Relaxed point defects in Ge2SeS (P21/m)

Each is one defect in a periodic cell, named by the atoms that it adds and removes. Nearby atoms may have rearranged, and its site needn't be the most stable one. Unless it was free, the lattice is the bulk crystal's, which may come from another functional.

One S vacancy (Ge24S11Se12, charge +2), loosely relaxed in r2SCAN+rVV10:
47
Lattice="-8.998 3.7075 -0.0264 0 11.1226 0 4.6306 0 -10.7099" pbc="T T T"
Ge 3.065 10.16 -9.654
Ge 3.079 2.749 -9.585
Ge 3.271 6.406 -9.624
Ge -1.966 13.531 -9.512
Ge -2.021 6.725 -9.385
Ge -1.653 10.115 -9.439
S -0.151 12.015 -9.194
S -4.437 4.61 -9.147
S -4.216 8.199 -9.055
S -0.166 8.246 -9.132
S -4.243 12.096 -9.149
Se 2.357 6.484 -7.166
Se 2.197 10.166 -7.244
Se 2.243 2.75 -7.149
Se -2.182 2.832 -6.986
Se -2.21 6.388 -6.922
Se -2.194 10.192 -6.928
Ge 0.511 12.043 -6.857
Ge 0.569 8.302 -6.83
Ge -4.017 4.602 -6.738
Ge -3.886 12.072 -6.665
Ge -3.843 8.328 -6.566
Ge 0.974 4.653 -6.074
Ge -4.911 6.409 -4.079
Ge -4.933 2.811 -3.988
Ge -0.437 10.22 -3.96
Ge -4.826 10.283 -4.006
Ge -0.465 2.784 -3.945
Ge -0.47 6.516 -3.949
Se -6.677 4.643 -3.796
Se -6.549 8.372 -3.833
Se -6.614 12.069 -3.755
Se -2.151 4.66 -3.656
Se -2.149 8.367 -3.646
Se -2.141 12.076 -3.603
S -4.467 6.514 -1.704
S -4.451 2.845 -1.607
S 0.147 2.851 -1.629
S 0.14 6.516 -1.616
S -4.43 10.22 -1.625
S 0.14 10.234 -1.627
Ge -7.299 8.398 -1.351
Ge -7.254 4.697 -1.311
Ge -2.908 4.704 -1.255
Ge -7.303 12.124 -1.336
Ge -2.921 8.353 -1.218
Ge -2.928 12.115 -1.152

One S vacancy (Ge24S11Se12, charge -2), relaxed in r2SCAN+rVV10:
47
Lattice="-8.998 3.7075 -0.0264 0 11.1226 0 4.6306 0 -10.7099" pbc="T T T"
Ge 3.047 2.74 -9.691
Ge 2.951 10.165 -9.473
Ge -1.001 6.294 -9.44
Ge -1.621 10.111 -9.351
S -4.395 4.604 -9.259
Ge 2.78 6.415 -9.327
Ge -1.466 2.853 -9.247
S -4.509 8.377 -9.19
S -4.559 12.003 -9.151
S -0.089 11.964 -9.084
S 0.094 8.426 -8.99
Ge -0.051 4.508 -7.656
Se 2.101 2.947 -7.382
Se -2.212 6.454 -7.172
Se -2.505 2.681 -6.964
Se 2.365 10.286 -6.984
Ge -4.004 4.679 -6.888
Se 2.32 6.494 -6.899
Ge -4.014 8.265 -6.86
Se -2.388 10.188 -6.936
Ge 0.596 1.04 -6.836
Ge -4.296 11.974 -6.758
Ge 0.703 8.365 -6.66
Ge -0.34 2.776 -3.976
Ge -4.902 6.47 -3.956
Ge -0.36 6.466 -4.039
Ge -4.965 10.212 -4.008
Ge -4.907 2.768 -3.907
Ge -0.325 10.197 -3.914
Se -2.098 4.619 -3.761
Se -2.051 8.352 -3.765
Se -6.618 8.325 -3.71
Se -6.569 4.644 -3.553
Se -2.045 12.054 -3.646
Se -6.615 12.074 -3.538
S -4.334 10.199 -1.661
S -4.301 2.828 -1.574
S 0.151 2.822 -1.577
S -4.275 6.538 -1.629
S 0.08 6.483 -1.65
S 0.093 10.202 -1.522
Ge -2.695 4.691 -1.301
Ge -2.715 8.414 -1.311
Ge -7.299 8.395 -1.227
Ge -2.797 12.077 -1.211
Ge -7.327 4.671 -0.991
Ge -7.403 12.089 -1.023

One S vacancy (Ge24S11Se12, charge +1, atomic moments summing to 0.5 μB), relaxed in r2SCAN+rVV10:
47
Lattice="-8.998 3.7075 -0.0264 0 11.1226 0 4.6306 0 -10.7099" pbc="T T T"
Ge 3.008 2.774 -9.57
Ge -1.672 2.59 -9.53
Ge -1.349 6.26 -9.46
Ge 2.991 6.438 -9.486
Ge -1.573 10.045 -9.484
Ge 2.998 10.161 -9.534
S -4.46 4.631 -9.165
S -4.448 8.331 -9.162
S -0.073 11.989 -9.174
S -4.402 12.062 -9.17
S 0.021 8.268 -9.121
Se 2.198 2.791 -7.127
Se -2.206 6.458 -7.095
Se 2.239 10.222 -7.095
Se -2.185 2.818 -7.042
Se 2.338 6.533 -6.979
Se -2.24 10.18 -7.027
Ge -3.939 4.66 -6.805
Ge -3.919 8.316 -6.795
Ge 0.573 8.351 -6.777
Ge -3.899 12.083 -6.775
Ge 0.509 12.067 -6.816
Ge 0.904 4.681 -6.027
Ge -4.918 6.442 -4.082
Ge -4.954 2.789 -4.002
Ge -4.888 10.24 -4.029
Ge -0.43 10.202 -3.981
Ge -0.474 2.79 -3.933
Ge -0.458 6.495 -3.894
Se -6.67 4.655 -3.789
Se -6.605 8.357 -3.774
Se -2.14 8.36 -3.688
Se -6.63 12.052 -3.703
Se -2.144 12.068 -3.666
Se -2.157 4.653 -3.644
S -4.471 6.531 -1.695
S -4.439 10.212 -1.658
S -4.465 2.83 -1.621
S 0.109 2.82 -1.61
S 0.124 6.517 -1.565
S 0.127 10.232 -1.633
Ge -7.291 4.694 -1.31
Ge -7.326 12.132 -1.253
Ge -2.944 4.7 -1.233
Ge -7.341 8.357 -1.215
Ge -2.89 8.382 -1.242
Ge -2.915 12.103 -1.21

One S vacancy (Ge24S11Se12, charge -1, atomic moments summing to 0.6 μB), loosely relaxed in r2SCAN+rVV10:
47
Lattice="-8.998 3.7075 -0.0264 0 11.1226 0 4.6306 0 -10.7099" pbc="T T T"
Ge 3.044 2.736 -9.684
Ge -1.033 6.426 -9.598
Ge 2.933 10.174 -9.454
Ge -1.638 10.136 -9.385
Ge -1.524 2.796 -9.287
Ge 2.837 6.441 -9.321
S -4.424 4.602 -9.204
S -4.482 8.353 -9.17
S -4.554 12.01 -9.125
S -0.111 11.983 -9.073
S 0.093 8.46 -9.044
Ge -0.006 4.516 -8.105
Se 2.026 2.998 -7.372
Se -2.111 6.386 -7.187
Se -2.371 10.171 -6.957
Se 2.321 10.312 -6.981
Se -2.469 2.678 -6.938
Se 2.258 6.471 -6.89
Ge 0.556 1.042 -6.802
Ge -3.956 4.692 -6.85
Ge -3.929 8.203 -6.849
Ge 0.686 8.37 -6.681
Ge -4.266 11.958 -6.738
Ge -0.368 2.768 -3.972
Ge -0.344 6.477 -3.967
Ge -4.901 2.773 -3.885
Ge -4.905 6.483 -3.919
Ge -4.947 10.187 -3.947
Ge -0.35 10.201 -3.936
Se -2.081 4.635 -3.719
Se -2.058 8.349 -3.732
Se -2.075 12.047 -3.67
Se -6.575 4.644 -3.556
Se -6.617 8.326 -3.628
Se -6.601 12.064 -3.546
S -4.309 2.825 -1.558
S 0.12 2.793 -1.577
S -4.264 6.52 -1.588
S 0.087 6.492 -1.58
S -4.324 10.201 -1.62
S 0.095 10.21 -1.542
Ge -2.696 4.673 -1.25
Ge -2.707 8.413 -1.272
Ge -7.331 8.362 -1.15
Ge -2.78 12.08 -1.219
Ge -7.34 4.666 -1.052
Ge -7.381 12.094 -1.068

One Se vacancy (Ge24S12Se11, charge +2), relaxed in r2SCAN+rVV10:
47
Lattice="-8.998 3.7075 -0.0264 0 11.1226 0 4.6306 0 -10.7099" pbc="T T T"
Ge -1.566 2.669 -9.546
Ge 2.972 2.763 -9.465
Ge 3.002 6.439 -9.451
Ge -1.586 6.536 -9.532
Ge 2.933 10.14 -9.511
Ge -1.509 10.164 -9.518
S -0.007 4.613 -9.256
S -4.491 4.617 -9.179
S -4.454 8.316 -9.097
S 0.029 8.327 -9.133
S -4.473 12.023 -9.147
S 0.04 12.036 -9.115
Se -2.212 2.792 -7.098
Se -2.201 6.446 -7.067
Se -2.201 10.196 -7.072
Se 2.288 2.786 -7.033
Se 2.261 6.475 -7.038
Se 2.249 10.189 -7.036
Ge -3.926 4.633 -6.831
Ge 0.589 4.633 -6.824
Ge 0.548 8.348 -6.791
Ge -3.895 12.055 -6.791
Ge 0.571 12.068 -6.782
Ge -3.881 8.333 -6.746
Ge -0.068 2.552 -4.037
Ge -5.089 2.811 -4.022
Ge -4.897 10.187 -4.04
Ge -0.434 10.179 -4.022
Ge -4.893 6.415 -3.901
Ge -0.053 6.663 -3.916
Se -2.029 8.233 -3.763
Se -6.773 11.976 -3.762
Se -2.033 12.152 -3.802
Se -6.534 8.317 -3.675
Se -6.778 4.705 -3.606
S -4.461 2.782 -1.673
S 0.033 2.881 -1.654
S -4.29 10.258 -1.721
S 0.053 6.437 -1.565
S -0.026 10.196 -1.614
S -4.418 6.566 -1.546
Ge -2.76 8.395 -1.293
Ge -2.782 12.146 -1.343
Ge -7.306 8.351 -1.211
Ge -7.453 12.093 -1.19
Ge -7.541 4.67 -1.088
Ge -3.194 4.67 -0.627

One Se vacancy (Ge24S12Se11, charge +1, atomic moments summing to 0.5 μB), loosely relaxed in r2SCAN+rVV10:
47
Lattice="-8.998 3.7075 -0.0264 0 11.1226 0 4.6306 0 -10.7099" pbc="T T T"
Ge -1.55 2.655 -9.602
Ge -1.563 6.534 -9.559
Ge 2.98 2.751 -9.467
Ge 3.01 6.447 -9.459
Ge -1.512 10.158 -9.519
Ge 2.925 10.152 -9.488
S 0.033 4.611 -9.285
S -4.495 4.62 -9.166
S -4.453 8.318 -9.105
S 0.03 8.334 -9.12
S -4.478 12.03 -9.149
S 0.045 12.02 -9.12
Se -2.208 2.795 -7.131
Se -2.201 6.458 -7.088
Se -2.221 10.2 -7.067
Se 2.285 2.782 -7.036
Se 2.265 6.486 -7.041
Se 2.241 10.202 -7.026
Ge 0.604 4.641 -6.851
Ge -3.913 4.634 -6.818
Ge -3.905 12.074 -6.792
Ge 0.547 12.078 -6.753
Ge -3.898 8.336 -6.741
Ge 0.545 8.348 -6.748
Ge -4.882 10.203 -4.029
Ge -0.44 10.162 -4.021
Ge -4.964 2.832 -3.941
Ge -0.411 3.002 -3.932
Ge -0.398 6.22 -3.874
Ge -4.894 6.402 -3.9
Se -6.66 12.016 -3.795
Se -2.055 12.184 -3.762
Se -6.718 4.675 -3.68
Se -2.06 8.192 -3.736
Se -6.536 8.328 -3.678
S -4.313 10.231 -1.697
S 0.031 10.199 -1.654
S -4.429 2.783 -1.579
S 0.058 2.882 -1.609
S -4.408 6.52 -1.55
S 0.113 6.457 -1.57
Ge -2.77 8.369 -1.297
Ge -7.37 12.097 -1.307
Ge -2.788 12.113 -1.324
Ge -7.436 4.668 -1.238
Ge -7.293 8.364 -1.203
Ge -3.134 4.665 -0.617

One Ge vacancy (Ge23S12Se12, charge -2), relaxed in r2SCAN+rVV10:
47
Lattice="-8.998 3.7075 -0.0264 0 11.1226 0 4.6306 0 -10.7099" pbc="T T T"
Ge -1.493 10.15 -9.569
Ge 2.941 2.728 -9.548
Ge 2.976 6.434 -9.451
Ge 2.942 10.187 -9.504
Ge -1.551 2.737 -9.427
Ge -1.563 6.465 -9.384
S -4.545 4.632 -9.233
S 0.06 8.308 -9.221
S 0.066 12.009 -9.192
S 0.018 4.626 -9.146
S -4.474 8.303 -9.106
S -4.471 12.024 -9.145
Se 2.252 2.747 -7.081
Se -2.215 2.837 -7.08
Se -2.194 10.191 -7.138
Se -2.206 6.417 -7.009
Se 2.239 6.495 -7.029
Se 2.257 10.204 -7.043
Ge 0.549 4.61 -6.805
Ge -3.802 8.258 -6.767
Ge 0.477 8.34 -6.845
Ge -3.817 12.14 -6.821
Ge 0.497 12.067 -6.819
Ge -0.402 6.477 -4.057
Ge -5.003 2.846 -3.993
Ge -4.999 6.407 -4.01
Ge -4.96 10.198 -3.996
Ge -0.342 2.781 -3.942
Ge -0.29 10.22 -3.933
Se -2.101 4.629 -3.802
Se -2.059 8.373 -3.805
Se -2.04 12.055 -3.755
Se -6.637 8.336 -3.656
Se -6.638 12.068 -3.604
Se -6.656 4.641 -3.428
S -4.3 2.797 -1.673
S -4.314 6.535 -1.698
S -4.31 10.219 -1.678
S 0.057 6.506 -1.641
S -0.031 2.871 -1.528
S -0.014 10.161 -1.52
Ge -2.747 4.694 -1.334
Ge -2.732 8.385 -1.342
Ge -2.758 12.109 -1.312
Ge -7.41 8.386 -1.192
Ge -7.42 12.085 -1.137
Ge -7.668 4.687 -0.662

One interstitial S atom (Ge24S13Se12, charge -2), loosely relaxed in r2SCAN+rVV10:
49
Lattice="-8.998 3.7075 -0.0264 0 11.1226 0 4.6306 0 -10.7099" pbc="T T T"
S -2.915 8.096 -10.079
Ge -1.185 2.685 -9.561
Ge -1.356 6.482 -9.624
Ge -1.539 9.995 -9.63
Ge 2.913 10.136 -9.343
Ge 2.565 2.651 -9.218
Ge 2.764 6.41 -9.233
S 0.328 12.007 -9.166
S -4.543 4.57 -9.075
S 0.208 8.382 -9.096
S -4.537 11.961 -9.108
S 0.442 4.356 -9.032
S -5.104 8.249 -8.383
Se -2.106 2.685 -7.151
Se -2.23 10.135 -7.155
Se -2.168 6.433 -7.127
Se 2.081 6.587 -6.85
Se 2.297 10.129 -6.873
Ge -3.823 4.559 -6.831
Ge 0.45 11.877 -6.762
Ge -3.873 12.018 -6.832
Se 2.183 2.524 -6.749
Ge 0.555 4.501 -6.659
Ge 0.451 8.418 -6.708
Ge -3.789 8.283 -6.418
Ge -4.875 6.485 -4.18
Se -6.503 8.347 -4.229
Ge -0.411 2.842 -4.087
Ge -4.888 10.247 -4.122
Ge -4.937 2.77 -3.986
Ge -0.458 6.592 -3.99
Ge -0.331 10.304 -3.905
Se -2.144 4.7 -3.773
Se -6.598 4.661 -3.713
Se -2.102 8.494 -3.701
Se -2.085 12.116 -3.668
Se -6.646 12.072 -3.644
S 0.224 2.957 -1.814
S -4.413 6.604 -1.734
S -4.388 10.235 -1.712
S -4.382 2.852 -1.636
S -0.042 6.615 -1.635
Ge -7.2 8.617 -1.619
S 0.126 10.328 -1.542
Ge -7.297 4.814 -1.271
Ge -2.824 4.768 -1.315
Ge -2.847 8.439 -1.252
Ge -7.405 12.112 -1.179
Ge -2.859 12.106 -1.216

One interstitial S atom (Ge24S13Se12, charge -1, atomic moments summing to 0.7 μB), relaxed in r2SCAN+rVV10:
49
Lattice="-8.998 3.7075 -0.0264 0 11.1226 0 4.6306 0 -10.7099" pbc="T T T"
S -3.153 8.346 -10.003
Ge -1.191 2.729 -9.579
Ge -1.562 6.56 -9.563
Ge -1.538 10.088 -9.569
Ge 2.905 10.109 -9.385
Ge 2.561 2.615 -9.239
Ge 2.827 6.412 -9.248
S 0.376 12.076 -9.157
S 0.327 4.497 -9.068
S -4.599 4.589 -9.106
S 0.111 8.335 -9.114
S -4.514 11.966 -9.103
S -5 8.242 -8.356
Se -2.149 2.734 -7.178
Se -2.221 6.453 -7.11
Se -2.19 10.182 -7.083
Se 2.128 6.556 -6.867
Se 2.256 10.136 -6.922
Se 2.207 2.617 -6.763
Ge -3.893 4.571 -6.84
Ge -3.876 12.046 -6.817
Ge 0.525 4.549 -6.707
Ge 0.457 8.382 -6.731
Ge 0.476 11.948 -6.745
Ge -3.744 8.341 -6.307
Ge -0.421 2.794 -4.081
Ge -4.882 6.478 -4.123
Ge -0.397 6.533 -4.069
Se -6.539 8.376 -4.103
Ge -4.864 10.253 -4.074
Ge -4.88 2.803 -4.022
Ge -0.339 10.252 -3.93
Se -2.108 4.677 -3.78
Se -6.595 4.645 -3.738
Se -2.052 8.406 -3.668
Se -6.581 12.099 -3.707
Se -2.098 12.069 -3.672
S 0.184 2.857 -1.775
S -4.358 2.846 -1.652
S 0.16 6.523 -1.749
S -4.401 6.56 -1.724
S -4.408 10.211 -1.677
Ge -7.218 8.418 -1.602
S 0.155 10.256 -1.576
Ge -7.282 4.729 -1.28
Ge -2.792 4.74 -1.318
Ge -7.298 12.102 -1.25
Ge -2.872 8.401 -1.226
Ge -2.854 12.098 -1.231

One interstitial Se atom (Ge24S12Se13, charge -2), loosely relaxed in r2SCAN+rVV10:
49
Lattice="-8.998 3.7075 -0.0264 0 11.1226 0 4.6306 0 -10.7099" pbc="T T T"
S 1.489 8.12 -10.006
Ge 3.209 2.664 -9.51
Ge 3.05 6.539 -9.507
Ge 2.845 10.044 -9.517
Ge -1.619 2.759 -9.309
Ge -2.083 6.318 -9.193
Ge -1.808 10.227 -9.246
S -4.251 4.567 -9.14
S -4.396 12.154 -9.052
S -0.076 4.568 -9.005
S -4.131 8.016 -9.039
S -0.093 11.979 -9.045
Se -0.677 8.262 -8.244
Se 2.323 2.68 -7.073
Se 2.292 6.437 -7.007
Se 2.208 10.153 -7.022
Se -2.549 10.316 -6.878
Se -2.239 2.718 -6.848
Ge 0.609 4.569 -6.753
Ge -4.16 4.414 -6.709
Se -2.453 6.21 -6.727
Ge 0.544 12.026 -6.745
Ge -4.127 12.182 -6.666
Ge -4.055 8.214 -6.642
Ge 0.734 8.29 -6.172
Ge -0.516 6.51 -4.16
Se -2.181 8.386 -4.216
Ge -0.498 10.253 -4.121
Ge -0.488 2.802 -3.989
Ge -4.972 6.536 -4.039
Ge -4.966 10.272 -3.952
Ge -4.872 2.885 -3.848
Se -2.192 4.653 -3.68
Se -6.694 8.418 -3.722
Se -2.204 12.108 -3.68
Se -6.65 4.683 -3.612
Se -6.612 12.166 -3.621
S -4.336 6.62 -1.769
S -0.007 6.602 -1.72
S -0.039 10.225 -1.704
S 0.026 2.856 -1.607
Ge -2.66 8.469 -1.579
S -4.425 10.252 -1.638
S -4.386 2.893 -1.493
Ge -7.408 8.471 -1.28
Ge -7.476 4.671 -1.184
Ge -2.834 4.797 -1.215
Ge -2.878 12.107 -1.19
Ge -7.489 12.151 -1.203

One interstitial Ge atom (Ge25S12Se12, charge +4), relaxed in r2SCAN+rVV10:
49
Lattice="-8.998 3.7075 -0.0264 0 11.1226 0 4.6306 0 -10.7099" pbc="T T T"
Ge -1.062 6.368 -10.256
Ge -1.069 10.257 -10.262
Ge -1.512 2.746 -9.613
S 0.328 8.338 -9.451
Ge 2.739 2.669 -9.368
Ge 2.824 6.547 -9.368
Ge 2.955 10.163 -9.396
S 0.155 4.547 -9.295
S 0.145 12.108 -9.306
S -4.54 4.681 -9.092
S -4.525 12.022 -9.015
Ge -2.716 8.401 -8.843
S -5.01 8.326 -8.587
Se -2.251 2.802 -7.089
Se -2.266 6.607 -6.962
Ge 0.446 8.402 -7.05
Se 2.119 10.233 -6.953
Se 1.987 2.727 -6.899
Ge 0.328 4.67 -6.898
Se 2.052 6.527 -6.927
Se -2.285 10.135 -6.913
Ge 0.312 11.997 -6.875
Ge -3.921 4.688 -6.797
Ge -3.934 12.054 -6.692
Ge -3.551 8.355 -5.621
Ge -0.42 2.741 -3.98
Ge -4.876 2.753 -3.96
Ge -0.331 6.389 -3.988
Ge -0.328 10.243 -3.991
Ge -5.008 6.423 -3.941
Ge -5.019 10.205 -3.908
Se -6.636 4.584 -3.651
Se -2.089 4.61 -3.714
Se -6.659 8.315 -3.689
Se -2.104 12.015 -3.721
Se -1.973 8.32 -3.598
Se -6.629 12.063 -3.607
S -4.304 2.799 -1.631
S 0.097 2.78 -1.585
S -4.258 6.469 -1.571
S 0.089 6.482 -1.591
S -4.253 10.228 -1.583
S 0.105 10.196 -1.571
Ge -7.395 8.353 -1.306
Ge -2.658 4.562 -1.227
Ge -7.365 4.651 -1.218
Ge -7.373 12.078 -1.193
Ge -2.676 12.194 -1.241
Ge -2.723 8.385 -1.063

One interstitial Ge atom (Ge25S12Se12, charge +2), loosely relaxed in r2SCAN+rVV10:
49
Lattice="-8.998 3.7075 -0.0264 0 11.1226 0 4.6306 0 -10.7099" pbc="T T T"
Ge -1.067 10.23 -10.234
Ge -1.051 6.407 -10.147
Ge -1.482 2.74 -9.607
Ge 2.758 2.622 -9.365
Ge 2.948 10.132 -9.391
Ge 2.807 6.504 -9.344
S 0.301 8.341 -9.35
S 0.132 12.071 -9.26
S 0.149 4.548 -9.199
S -4.525 4.641 -9.109
S -4.517 11.987 -9.076
Ge -2.731 8.39 -8.902
S -4.996 8.276 -8.58
Se -2.227 2.77 -7.159
Se -2.273 6.569 -7.056
Se -2.336 10.129 -6.994
Se 2.221 10.186 -6.959
Se 2.08 2.671 -6.892
Se 2.126 6.515 -6.911
Ge 0.424 4.634 -6.78
Ge -3.927 4.665 -6.799
Ge 0.477 8.386 -6.836
Ge 0.397 11.944 -6.798
Ge -3.965 12.072 -6.762
Ge -3.611 8.33 -5.763
Ge -4.895 2.783 -3.972
Ge -0.432 2.769 -3.994
Ge -0.372 6.445 -4.006
Ge -5.002 10.236 -3.95
Ge -0.336 10.256 -3.972
Ge -4.998 6.433 -3.942
Se -6.648 8.346 -3.78
Se -2.124 4.65 -3.733
Se -2.116 12.04 -3.714
Se -6.642 4.611 -3.626
Se -2.035 8.366 -3.649
Se -6.635 12.085 -3.608
S -4.322 2.815 -1.624
S 0.081 2.827 -1.592
S -4.29 6.504 -1.563
S 0.075 6.499 -1.612
S -4.272 10.23 -1.592
S 0.079 10.214 -1.55
Ge -7.375 8.38 -1.368
Ge -2.683 4.608 -1.245
Ge -7.389 4.667 -1.183
Ge -7.385 12.09 -1.176
Ge -2.696 12.199 -1.237
Ge -2.738 8.399 -1.098

One interstitial Ge atom (Ge25S12Se12, charge +3, atomic moments summing to 0.7 μB), relaxed in r2SCAN+rVV10:
49
Lattice="-8.998 3.7075 -0.0264 0 11.1226 0 4.6306 0 -10.7099" pbc="T T T"
Ge -1.064 6.384 -10.194
Ge -1.071 10.246 -10.228
Ge -1.509 2.745 -9.582
Ge 2.748 2.632 -9.382
Ge 2.827 6.532 -9.378
S 0.322 8.331 -9.395
Ge 2.961 10.146 -9.404
S 0.144 12.101 -9.274
S 0.155 4.543 -9.243
S -4.53 4.654 -9.1
S -4.511 12.004 -9.051
Ge -2.705 8.391 -8.856
S -4.996 8.293 -8.645
Se -2.239 2.782 -7.103
Se -2.267 6.593 -6.998
Se 2.179 10.209 -6.965
Se 2.041 2.706 -6.906
Se 2.102 6.508 -6.938
Ge 0.477 8.388 -6.938
Se -2.304 10.131 -6.941
Ge -3.925 4.679 -6.786
Ge 0.385 4.656 -6.843
Ge 0.365 11.97 -6.836
Ge -3.959 12.056 -6.722
Ge -3.58 8.344 -5.669
Ge -4.884 2.771 -3.977
Ge -0.435 2.758 -3.989
Ge -0.356 6.415 -4.003
Ge -0.339 10.251 -3.978
Ge -5.006 6.431 -3.946
Ge -5.013 10.22 -3.929
Se -6.646 4.603 -3.653
Se -2.112 4.632 -3.716
Se -6.659 8.331 -3.72
Se -2.116 12.031 -3.709
Se -2.002 8.341 -3.612
Se -6.636 12.074 -3.625
S -4.321 2.81 -1.635
S 0.085 2.802 -1.597
S -4.289 6.49 -1.564
S 0.09 6.49 -1.617
S -4.278 10.232 -1.58
S 0.101 10.21 -1.563
Ge -7.387 8.36 -1.331
Ge -2.69 4.589 -1.232
Ge -7.372 4.666 -1.212
Ge -7.372 12.081 -1.202
Ge -2.698 12.2 -1.234
Ge -2.748 8.398 -1.061

S in place of one Ge atom (Ge23S13Se12, charge +2), loosely relaxed in r2SCAN+rVV10:
48
Lattice="-8.998 3.7075 -0.0264 0 11.1226 0 4.6306 0 -10.7099" pbc="T T T"
Ge -1.269 2.761 -9.879
Ge -1.206 6.417 -9.918
Ge -1.531 10.161 -9.513
Ge 2.836 2.816 -9.397
Ge 2.838 6.431 -9.414
Ge 2.729 10.027 -9.329
S -4.525 4.583 -9.182
S 0.222 4.589 -9.177
S -4.582 8.326 -9.103
S 0.094 8.383 -9.092
S -4.622 12.029 -9.087
S 0.034 12.013 -9.094
Se -2.309 2.84 -7.256
S -3.65 4.646 -7.307
Se -2.239 6.445 -7.294
Se -2.312 10.213 -7.053
Se 2.262 2.748 -6.94
Se 2.246 6.49 -6.916
Ge -4.018 8.351 -6.762
Se 2.231 10.219 -6.842
Ge 0.558 4.63 -6.727
Ge 0.513 8.343 -6.685
Ge -4.081 12.041 -6.748
Ge 0.508 12.079 -6.715
Ge -0.422 2.788 -3.958
Ge -4.942 2.777 -3.882
Ge -4.927 6.506 -3.894
Ge -0.409 6.476 -3.936
Ge -4.929 10.203 -3.92
Ge -0.421 10.214 -3.947
Se -2.134 4.645 -3.72
Se -2.099 8.349 -3.695
Se -2.126 12.072 -3.726
Se -6.621 4.658 -3.622
Se -6.623 8.349 -3.621
Se -6.635 12.064 -3.61
S 0.079 2.799 -1.578
S 0.079 6.5 -1.563
S -4.347 10.225 -1.604
S 0.076 10.241 -1.568
S -4.327 2.806 -1.537
S -4.305 6.526 -1.536
Ge -2.703 4.682 -1.264
Ge -2.753 12.071 -1.259
Ge -7.384 4.69 -1.24
Ge -7.379 8.382 -1.198
Ge -2.749 8.438 -1.249
Ge -7.397 12.093 -1.195

Se in place of one Ge atom (Ge23S12Se13, charge +2), loosely relaxed in r2SCAN+rVV10:
48
Lattice="-8.998 3.7075 -0.0264 0 11.1226 0 4.6306 0 -10.7099" pbc="T T T"
Ge -1.193 6.404 -9.99
Ge -1.253 2.743 -9.934
Ge -1.497 10.15 -9.529
Ge 2.772 2.823 -9.391
Ge 2.788 6.436 -9.38
Ge 2.68 10.002 -9.289
S -4.627 4.57 -9.218
S 0.219 4.58 -9.2
S -4.616 8.338 -9.125
S -4.638 12.01 -9.096
S 0.051 12.009 -9.086
S 0.07 8.363 -8.984
Se -2.189 6.527 -7.417
Se -2.274 2.766 -7.304
Se -3.726 4.641 -7.183
Se -2.326 10.218 -7.104
Se 2.23 2.768 -6.918
Se 2.236 6.468 -6.873
Ge -3.995 8.337 -6.806
Se 2.267 10.233 -6.796
Ge -4.068 12.048 -6.77
Ge 0.51 4.643 -6.74
Ge 0.516 12.07 -6.686
Ge 0.562 8.354 -6.555
Ge -0.406 2.784 -3.991
Ge -0.391 6.486 -3.97
Ge -0.4 10.216 -3.976
Ge -4.928 2.784 -3.863
Ge -4.929 6.518 -3.884
Ge -4.914 10.195 -3.899
Se -2.125 4.651 -3.778
Se -2.089 8.354 -3.744
Se -2.118 12.07 -3.746
Se -6.603 4.662 -3.571
Se -6.615 8.354 -3.571
Se -6.605 12.061 -3.559
S 0.055 2.805 -1.595
S -4.264 6.535 -1.557
S 0.054 6.504 -1.581
S -4.312 10.226 -1.589
S 0.062 10.235 -1.578
S -4.294 2.804 -1.541
Ge -2.666 4.696 -1.301
Ge -2.699 8.444 -1.281
Ge -2.715 12.07 -1.27
Ge -7.423 4.697 -1.209
Ge -7.41 8.385 -1.158
Ge -7.43 12.092 -1.163

Ge in place of one S atom (Ge25S11Se12, charge -2), loosely relaxed in r2SCAN+rVV10:
48
Lattice="-8.998 3.7075 -0.0264 0 11.1226 0 4.6306 0 -10.7099" pbc="T T T"
Ge -1.456 6.491 -9.694
Ge -1.46 2.705 -9.636
Ge -1.443 10.155 -9.542
Ge 2.847 2.733 -9.386
Ge 2.825 6.404 -9.36
Ge 2.869 10.152 -9.419
Ge 0.132 4.616 -9.28
S -4.542 4.597 -9.142
S -4.59 8.315 -9.111
S 0.09 8.363 -9.112
S -4.585 12.021 -9.115
S 0.087 11.984 -9.108
Se -2.232 2.752 -7.189
Se -2.253 6.489 -7.23
Se -2.287 10.196 -7.116
Se 2.296 2.744 -6.924
Se 2.27 6.506 -6.911
Se 2.253 10.183 -6.939
Ge -3.888 4.625 -6.811
Ge 0.574 4.627 -6.847
Ge -3.936 8.316 -6.791
Ge -3.969 12.082 -6.814
Ge 0.526 8.339 -6.719
Ge 0.554 12.056 -6.733
Ge -0.422 2.858 -4.075
Ge -0.446 6.409 -4.087
Ge -4.896 10.186 -3.957
Ge -0.431 10.195 -4.025
Ge -4.861 2.791 -3.924
Ge -4.845 6.468 -3.881
Se -2.106 4.633 -3.769
Se -2.135 8.342 -3.806
Se -2.106 12.079 -3.78
Se -6.581 12.066 -3.714
Se -6.557 4.642 -3.585
Se -6.566 8.336 -3.62
S 0.041 6.53 -1.698
S 0.08 10.219 -1.664
S -4.366 2.72 -1.583
S 0.079 2.802 -1.648
S -4.348 6.603 -1.552
S -4.297 10.218 -1.626
Ge -2.713 8.395 -1.319
Ge -7.382 12.061 -1.264
Ge -2.75 12.104 -1.311
Ge -7.405 4.715 -1.162
Ge -7.424 8.39 -1.171
Ge -3.035 4.685 -0.65
